Relaxed crystal structures

Sc6SiS4 (Cmcm), relaxed in r2SCAN:
{"group": "Cmcm", "cell": {"a": 3.703, "b": 12.047, "c": 18.392}, "sites": [["Sc", "4a", 0, 0, 0], ["Sc", "4c", 0, 0.169, 0.25], ["Sc", "8f", 0, 0.2732, 0.5879], ["Sc", "8f", 0, 0.4501, 0.166], ["Si", "4c", 0, 0.8312, 0.25], ["S", "8f", 0, 0.0884, 0.1253], ["S", "8f", 0, 0.3611, 0.0412]]}

Sc5Si2Te2 (Cmce), relaxed in r2SCAN:
{"group": "Cmce", "cell": {"a": 14.37, "b": 7.334, "c": 7.324}, "sites": [["Sc", "4a", 0, 0, 0], ["Sc", "16g", 0.1217, 0.1647, 0.3331], ["Si", "8f", 0, 0.1297, 0.6278], ["Te", "8d", 0.2063, 0, 0]]}

Sc5Si2Sb2 (Cmce), relaxed in r2SCAN:
{"group": "Cmce", "cell": {"a": 14.245, "b": 7.365, "c": 7.379}, "sites": [["Sc", "4a", 0, 0, 0], ["Sc", "16g", 0.1237, 0.1656, 0.3337], ["Si", "8f", 0, 0.1303, 0.6289], ["Sb", "8d", 0.2061, 0, 0]]}

Sc2Mn3Si (P63/mmc), relaxed in r2SCAN:
{"group": "P6_3/mmc", "cell": {"a": 5.182, "c": 8.314}, "sites": [["Sc", "4f", "1/3", "2/3", 0.0631], ["Mn", "6h", 0.8311, 0.6622, 0.25], ["Si", "2a", 0, 0, 0]]}

Sc2Mn3Si (P63/mmc), no spin, relaxed in r2SCAN:
{"group": "P6_3/mmc", "cell": {"a": 4.89, "c": 8.066}, "sites": [["Sc", "4f", "1/3", "2/3", 0.0663], ["Mn", "6h", 0.8239, 0.6478, 0.25], ["Si", "2a", 0, 0, 0]]}
